Relaxed structures from a DFT study of ZrCp(NMe2)3 adsorbed on bare TiN(100)

They can include metastable forms and reference structures, such as a clean host or a free molecule. Learned potentials proposed many of the starting structures, and made any amorphous part.

A slab (C11H23N55Ti52Zr), relaxed in r2SCAN+rVV10 with the first 52 atoms held:
142
Lattice="10.77 0 0 0 10.77 0 0 0 30" pbc="T T F"
N 0 0 5
Ti 2.071 0.414 5
N 4.142 0.828 5
Ti 6.213 1.243 5
N 8.285 1.657 5
Ti 10.356 2.071 5
N 1.657 2.485 5
Ti 3.728 2.9 5
N 5.799 3.314 5
Ti 7.87 3.728 5
N 9.941 4.142 5
Ti 1.243 4.557 5
N 3.314 4.971 5
Ti 5.385 5.385 5
N 7.456 5.799 5
Ti 9.527 6.213 5
N 0.828 6.628 5
Ti 2.9 7.042 5
N 4.971 7.456 5
Ti 7.042 7.87 5
N 9.113 8.285 5
Ti 0.414 8.699 5
N 2.485 9.113 5
Ti 4.557 9.527 5
N 6.628 9.941 5
Ti 8.699 10.356 5
Ti 0 0 7.112
N 2.071 0.414 7.112
Ti 4.142 0.828 7.112
N 6.213 1.243 7.112
Ti 8.285 1.657 7.112
N 10.356 2.071 7.112
Ti 1.657 2.485 7.112
N 3.728 2.9 7.112
Ti 5.799 3.314 7.112
N 7.87 3.728 7.112
Ti 9.941 4.142 7.112
N 1.243 4.557 7.112
Ti 3.314 4.971 7.112
N 5.385 5.385 7.112
Ti 7.456 5.799 7.112
N 9.527 6.213 7.112
Ti 0.828 6.628 7.112
N 2.9 7.042 7.112
Ti 4.971 7.456 7.112
N 7.042 7.87 7.112
Ti 9.113 8.285 7.112
N 0.414 8.699 7.112
Ti 2.485 9.113 7.112
N 4.557 9.527 7.112
Ti 6.628 9.941 7.112
N 8.699 10.356 7.112
Ti 2.073 0.419 9.214
N 4.145 0.826 9.225
Ti 6.218 1.215 9.225
N 8.283 1.655 9.235
Ti 10.354 2.065 9.219
N 1.653 2.487 9.232
Ti 3.723 2.902 9.214
N 5.8 3.311 9.228
Ti 7.864 3.758 9.225
N 9.935 4.146 9.233
Ti 1.232 4.555 9.216
N 3.316 4.972 9.23
Ti 5.408 5.402 9.214
Ti 9.497 6.231 9.243
N 0.822 6.626 9.227
Ti 2.904 7.04 9.217
Ti 0.385 8.693 9.217
N 2.486 9.112 9.226
Ti 4.593 9.525 9.21
Ti 8.677 10.324 9.239
N 10.762 10.768 9.228
N 7.454 5.809 9.265
N 4.986 7.46 9.261
N 9.111 8.283 9.258
N 6.634 9.932 9.264
Ti 7.068 7.874 9.385
Ti 0.012 0.023 11.215
Ti 4.126 0.83 11.21
Ti 8.281 1.661 11.212
Ti 1.655 2.49 11.224
Ti 5.786 3.308 11.207
Ti 9.942 4.132 11.217
Ti 3.307 4.962 11.212
Ti 0.854 6.616 11.215
Ti 2.485 9.117 11.197
N 6.196 1.255 11.347
N 7.86 3.71 11.346
N 5.363 5.374 11.312
Ti 4.93 7.447 11.258
N 0.452 8.708 11.292
N 4.537 9.527 11.3
N 2.072 0.414 11.382
N 10.352 2.074 11.386
N 3.72 2.901 11.377
N 1.242 4.552 11.383
Ti 7.437 5.776 11.399
N 9.549 6.197 11.362
N 2.904 7.043 11.396
Ti 9.169 8.296 11.383
Ti 6.605 9.954 11.4
N 8.709 10.38 11.368
N 7.05 7.869 11.628
H 0.802 7.628 13.492
H 0.336 9.858 13.515
H 4.392 0.038 13.583
H 5.811 4.096 13.618
N 7.257 5.659 13.642
N 9.605 8.379 13.606
N 6.347 9.962 13.646
H 7.925 0.608 13.74
H 9.265 4.975 13.654
H 5.146 5.72 13.825
H 10.325 6.388 13.778
H 4.436 9.054 13.791
H 9.464 10.488 13.797
H 6.313 1.287 13.883
H 8.055 3.721 13.882
C 10.62 7.405 14.009
Zr 7.474 7.952 13.974
C 10.142 9.673 14.026
C 8.309 4.759 14.133
C 5.992 5.082 14.088
C 4.948 9.98 14.063
C 6.937 0.431 14.168
H 0.076 7.474 15.08
H 10.369 9.688 15.099
H 4.83 10.138 15.14
H 8.464 4.812 15.218
H 5.97 4.9 15.169
H 7.04 0.441 15.26
H 5.132 7.371 16.213
C 6.179 7.636 16.245
C 7.27 6.741 16.335
C 6.715 8.939 16.332
H 7.201 5.67 16.384
C 8.457 7.479 16.404
C 8.111 8.854 16.399
H 6.148 9.85 16.377
H 9.447 7.065 16.501
H 8.786 9.69 16.487

A slab (C11H23N55Ti52Zr), relaxed in r2SCAN+rVV10 with the first 52 atoms held:
142
Lattice="10.77 0 0 0 10.77 0 0 0 30" pbc="T T F"
N 0 0 5
Ti 2.071 0.414 5
N 4.142 0.828 5
Ti 6.213 1.243 5
N 8.285 1.657 5
Ti 10.356 2.071 5
N 1.657 2.485 5
Ti 3.728 2.9 5
N 5.799 3.314 5
Ti 7.87 3.728 5
N 9.941 4.142 5
Ti 1.243 4.557 5
N 3.314 4.971 5
Ti 5.385 5.385 5
N 7.456 5.799 5
Ti 9.527 6.213 5
N 0.828 6.628 5
Ti 2.9 7.042 5
N 4.971 7.456 5
Ti 7.042 7.87 5
N 9.113 8.285 5
Ti 0.414 8.699 5
N 2.485 9.113 5
Ti 4.557 9.527 5
N 6.628 9.941 5
Ti 8.699 10.356 5
Ti 0 0 7.112
N 2.071 0.414 7.112
Ti 4.142 0.828 7.112
N 6.213 1.243 7.112
Ti 8.285 1.657 7.112
N 10.356 2.071 7.112
Ti 1.657 2.485 7.112
N 3.728 2.9 7.112
Ti 5.799 3.314 7.112
N 7.87 3.728 7.112
Ti 9.941 4.142 7.112
N 1.243 4.557 7.112
Ti 3.314 4.971 7.112
N 5.385 5.385 7.112
Ti 7.456 5.799 7.112
N 9.527 6.213 7.112
Ti 0.828 6.628 7.112
N 2.9 7.042 7.112
Ti 4.971 7.456 7.112
N 7.042 7.87 7.112
Ti 9.113 8.285 7.112
N 0.414 8.699 7.112
Ti 2.485 9.113 7.112
N 4.557 9.527 7.112
Ti 6.628 9.941 7.112
N 8.699 10.356 7.112
N -0.001 0.003 9.227
Ti 2.076 0.412 9.214
N 4.146 0.827 9.232
Ti 6.215 1.249 9.219
N 8.286 1.658 9.234
Ti 10.351 2.099 9.225
N 1.654 2.487 9.225
Ti 3.726 2.896 9.214
N 5.807 3.316 9.228
Ti 7.891 3.76 9.239
Ti 1.207 4.559 9.212
N 3.313 4.972 9.227
Ti 5.414 5.391 9.217
Ti 2.895 7.044 9.217
N 4.977 7.458 9.227
Ti 7.073 7.853 9.244
Ti 0.391 8.681 9.213
N 2.483 9.112 9.229
Ti 4.567 9.529 9.216
N 6.634 9.937 9.234
Ti 8.705 10.325 9.225
N 9.935 4.152 9.264
N 7.458 5.801 9.258
N 0.813 6.623 9.26
N 9.115 8.275 9.265
Ti 9.501 6.21 9.385
Ti 0.013 0.006 11.206
Ti 4.145 0.824 11.224
Ti 8.287 1.653 11.211
Ti 1.673 2.484 11.211
Ti 5.787 3.291 11.215
Ti 3.314 4.966 11.198
Ti 4.945 7.469 11.216
Ti 2.492 9.122 11.211
Ti 6.628 9.951 11.218
N 10.373 2.059 11.345
N 1.262 4.556 11.306
N 5.347 5.377 11.292
Ti 0.869 6.636 11.258
N 0.436 8.709 11.306
N 8.71 10.373 11.349
N 2.079 0.413 11.377
N 6.217 1.24 11.386
N 3.727 2.9 11.382
N 7.86 3.704 11.365
Ti 9.963 4.128 11.399
Ti 7.4 5.788 11.382
N 2.895 7.041 11.396
N 7.02 7.888 11.366
Ti 9.134 8.308 11.4
N 4.558 9.533 11.383
N 9.52 6.213 11.627
H 5.453 4.235 13.497
H 5.003 6.469 13.508
H 1.369 3.236 13.609
N 10.194 4.105 13.643
N 6.964 5.702 13.606
N 9.345 8.419 13.645
H 0.039 9.966 13.593
H 8.613 2.691 13.681
H 7.339 9.109 13.708
H 7.088 3.589 13.792
H 1.342 4.992 13.809
H 6.263 7.697 13.787
H 0.688 8.336 13.804
H 10.218 2.01 13.885
H 8.557 10.361 13.884
C 6.414 4.409 14.016
Zr 9.095 6.129 13.973
C 5.96 6.682 14.019
C 9.584 2.866 14.145
C 0.818 4.073 14.079
C 10.621 8.985 14.071
C 8.31 9.327 14.156
H 6.177 4.392 15.087
H 5.744 6.612 15.092
H 10.659 9.176 15.15
H 9.438 2.856 15.233
H 0.918 3.919 15.159
H 8.19 9.287 15.245
C 10.406 6.373 16.244
H 0.699 6.566 16.212
C 9.785 5.108 16.334
C 9.379 7.338 16.332
H 10.29 4.161 16.382
C 8.398 5.287 16.403
C 8.144 6.682 16.401
H 9.518 8.402 16.379
H 7.668 4.499 16.498
H 7.183 7.163 16.492

A slab (C11H23N55Ti52Zr), relaxed in rev-vdW-DF2 with the first 52 atoms held:
142
Lattice="10.7851 0 0 0 10.7851 0 0 0 30.042" pbc="T T F"
N 0 0 5.007
Ti 2.074 0.415 5.007
N 4.148 0.829 5.007
Ti 6.222 1.245 5.007
N 8.297 1.659 5.007
Ti 10.37 2.074 5.007
N 1.659 2.489 5.007
Ti 3.733 2.904 5.007
N 5.807 3.319 5.007
Ti 7.881 3.733 5.007
N 9.955 4.148 5.007
Ti 1.245 4.563 5.007
N 3.319 4.978 5.007
Ti 5.393 5.393 5.007
N 7.466 5.807 5.007
Ti 9.54 6.222 5.007
N 0.829 6.637 5.007
Ti 2.904 7.052 5.007
N 4.978 7.466 5.007
Ti 7.052 7.881 5.007
N 9.126 8.297 5.007
Ti 0.415 8.711 5.007
N 2.489 9.126 5.007
Ti 4.563 9.54 5.007
N 6.637 9.955 5.007
Ti 8.711 10.37 5.007
Ti 0 0 7.122
N 2.074 0.415 7.122
Ti 4.148 0.829 7.122
N 6.222 1.245 7.122
Ti 8.297 1.659 7.122
N 10.37 2.074 7.122
Ti 1.659 2.489 7.122
N 3.733 2.904 7.122
Ti 5.807 3.319 7.122
N 7.881 3.733 7.122
Ti 9.955 4.148 7.122
N 1.245 4.563 7.122
Ti 3.319 4.978 7.122
N 5.393 5.393 7.122
Ti 7.466 5.807 7.122
N 9.54 6.222 7.122
Ti 0.829 6.637 7.122
N 2.904 7.052 7.122
Ti 4.978 7.466 7.122
N 7.052 7.881 7.122
Ti 9.126 8.297 7.122
N 0.415 8.711 7.122
Ti 2.489 9.126 7.122
N 4.563 9.54 7.122
Ti 6.637 9.955 7.122
N 8.711 10.37 7.122
N -0.001 0.003 9.239
Ti 2.08 0.414 9.222
N 4.152 0.828 9.246
Ti 6.224 1.25 9.227
N 8.297 1.66 9.246
Ti 10.366 2.102 9.234
N 1.657 2.491 9.238
Ti 3.732 2.899 9.222
N 5.815 3.32 9.24
Ti 1.209 4.565 9.224
N 3.318 4.978 9.239
Ti 5.421 5.399 9.227
Ti 2.898 7.053 9.225
N 4.984 7.468 9.239
Ti 0.391 8.693 9.224
N 2.487 9.125 9.242
Ti 4.573 9.542 9.224
N 6.644 9.951 9.248
Ti 8.717 10.339 9.235
Ti 7.903 3.765 9.252
N 9.949 4.157 9.275
N 7.469 5.809 9.271
N 0.815 6.632 9.271
Ti 7.084 7.864 9.257
N 9.128 8.286 9.278
Ti 9.515 6.218 9.39
Ti 0.013 0.007 11.218
Ti 4.15 0.825 11.238
Ti 8.298 1.654 11.224
Ti 1.675 2.487 11.224
Ti 5.795 3.296 11.228
Ti 3.32 4.973 11.212
Ti 4.953 7.48 11.228
Ti 2.495 9.135 11.224
Ti 6.637 9.964 11.232
N 1.263 4.562 11.326
N 5.356 5.385 11.311
Ti 0.871 6.644 11.271
N 0.437 8.72 11.321
N 2.081 0.413 11.391
N 6.226 1.241 11.399
N 10.387 2.062 11.359
N 3.732 2.904 11.395
N 7.869 3.709 11.384
Ti 9.975 4.136 11.411
Ti 7.408 5.797 11.396
N 2.9 7.051 11.409
N 7.03 7.899 11.386
Ti 9.149 8.314 11.416
N 4.564 9.546 11.395
N 8.722 10.386 11.367
N 9.535 6.221 11.645
H 5.426 4.258 13.516
H 4.995 6.5 13.532
H 1.365 3.215 13.635
N 6.962 5.714 13.636
H 0.118 9.93 13.619
H 8.593 2.704 13.708
N 10.203 4.101 13.669
N 9.394 8.412 13.68
H 7.064 3.589 13.818
H 1.349 4.985 13.832
H 6.277 7.728 13.794
H 0.731 8.272 13.814
H 7.385 9.12 13.796
H 10.207 1.992 13.867
H 8.627 10.377 13.881
C 6.394 4.423 14.043
Zr 9.1 6.126 14.005
C 5.964 6.711 14.042
C 0.815 4.063 14.107
C 10.693 8.946 14.097
C 9.584 2.857 14.159
C 8.382 9.347 14.2
H 6.151 4.403 15.121
H 5.747 6.655 15.125
H 0.916 3.909 15.196
H 10.749 9.127 15.185
H 9.459 2.822 15.257
H 8.305 9.348 15.303
H 0.707 6.51 16.248
C 10.418 6.337 16.279
H 10.26 4.117 16.419
C 9.769 5.08 16.365
C 8.38 5.289 16.432
C 8.154 6.693 16.431
C 9.408 7.326 16.368
H 9.572 8.394 16.425
H 7.629 4.511 16.529
H 7.197 7.198 16.525

A slab (C11H23N55Ti52Zr), relaxed in vdW-DF2 with the first 52 atoms held:
142
Lattice="11.0371 0 0 0 11.0371 0 0 0 30.744" pbc="T T F"
N 0 0 5.124
Ti 2.122 0.424 5.124
N 4.245 0.849 5.124
Ti 6.367 1.274 5.124
N 8.491 1.698 5.124
Ti 10.613 2.122 5.124
N 1.698 2.547 5.124
Ti 3.821 2.972 5.124
N 5.943 3.396 5.124
Ti 8.065 3.821 5.124
N 10.188 4.245 5.124
Ti 1.274 4.67 5.124
N 3.396 5.094 5.124
Ti 5.519 5.519 5.124
N 7.641 5.943 5.124
Ti 9.763 6.367 5.124
N 0.849 6.792 5.124
Ti 2.972 7.217 5.124
N 5.094 7.641 5.124
Ti 7.217 8.065 5.124
N 9.339 8.491 5.124
Ti 0.424 8.915 5.124
N 2.547 9.339 5.124
Ti 4.67 9.763 5.124
N 6.792 10.188 5.124
Ti 8.915 10.613 5.124
Ti 0 0 7.288
N 2.122 0.424 7.288
Ti 4.245 0.849 7.288
N 6.367 1.274 7.288
Ti 8.491 1.698 7.288
N 10.613 2.122 7.288
Ti 1.698 2.547 7.288
N 3.821 2.972 7.288
Ti 5.943 3.396 7.288
N 8.065 3.821 7.288
Ti 10.188 4.245 7.288
N 1.274 4.67 7.288
Ti 3.396 5.094 7.288
N 5.519 5.519 7.288
Ti 7.641 5.943 7.288
N 9.763 6.367 7.288
Ti 0.849 6.792 7.288
N 2.972 7.217 7.288
Ti 5.094 7.641 7.288
N 7.217 8.065 7.288
Ti 9.339 8.491 7.288
N 0.424 8.915 7.288
Ti 2.547 9.339 7.288
N 4.67 9.763 7.288
Ti 6.792 10.188 7.288
N 8.915 10.613 7.288
Ti 2.127 0.422 9.433
Ti 6.369 1.281 9.438
Ti 3.815 2.967 9.432
Ti 1.222 4.673 9.448
Ti 2.964 7.217 9.437
Ti 0.388 8.888 9.447
Ti 4.683 9.766 9.435
N 11.035 0.003 9.464
N 4.249 0.847 9.468
N 8.491 1.701 9.472
Ti 10.605 2.159 9.455
N 1.694 2.55 9.461
N 5.952 3.398 9.464
Ti 8.098 3.868 9.48
N 10.18 4.259 9.506
N 3.395 5.095 9.463
Ti 5.558 5.527 9.452
N 7.645 5.946 9.504
N 0.832 6.786 9.501
N 5.101 7.643 9.463
Ti 7.263 8.04 9.487
N 9.342 8.476 9.508
N 2.544 9.337 9.465
N 6.8 10.182 9.473
Ti 8.922 10.572 9.457
Ti 9.731 6.363 9.66
Ti 0.014 0.019 11.479
Ti 4.247 0.84 11.503
Ti 8.486 1.691 11.487
Ti 1.723 2.541 11.487
Ti 5.926 3.361 11.486
Ti 3.405 5.086 11.474
Ti 0.91 6.801 11.543
Ti 5.055 7.663 11.487
Ti 2.549 9.356 11.487
Ti 6.787 10.195 11.496
N 2.13 0.425 11.642
N 6.369 1.269 11.649
N 10.631 2.108 11.62
N 3.821 2.969 11.644
N 8.05 3.791 11.646
N 1.299 4.668 11.587
N 5.476 5.509 11.579
N 7.188 8.086 11.648
N 0.45 8.928 11.583
N 4.668 9.769 11.646
N 8.924 10.633 11.626
Ti 10.218 4.23 11.716
Ti 7.565 5.932 11.698
N 2.969 7.218 11.66
Ti 9.376 8.518 11.72
N 9.759 6.368 11.964
H 1.391 3.374 14.023
N 10.452 4.221 14.03
H 5.638 4.374 13.954
N 7.166 5.858 14.011
H 5.196 6.671 13.972
N 9.626 8.607 14.037
H 0.12 10.116 13.997
H 8.852 2.801 14.124
H 7.271 3.727 14.203
H 1.344 5.13 14.202
H 6.477 7.877 14.194
H 0.721 8.465 14.174
H 7.614 9.324 14.199
H 10.459 2.101 14.263
H 8.845 10.577 14.274
C 6.607 4.547 14.449
Zr 9.337 6.282 14.366
C 0.833 4.208 14.481
C 6.166 6.872 14.453
C 10.949 9.138 14.463
C 9.841 2.959 14.552
C 8.607 9.553 14.585
H 6.412 4.534 15.527
H 5.994 6.82 15.535
H 11.003 9.297 15.545
H 9.741 2.946 15.643
H 0.922 4.077 15.565
H 8.554 9.541 15.68
C 10.668 6.495 16.749
H 0.698 6.657 16.723
C 10.008 5.237 16.849
C 9.665 7.497 16.85
H 10.49 4.279 16.902
C 8.618 5.46 16.931
C 8.403 6.871 16.927
H 9.839 8.556 16.902
H 7.865 4.698 17.042
H 7.456 7.376 17.033
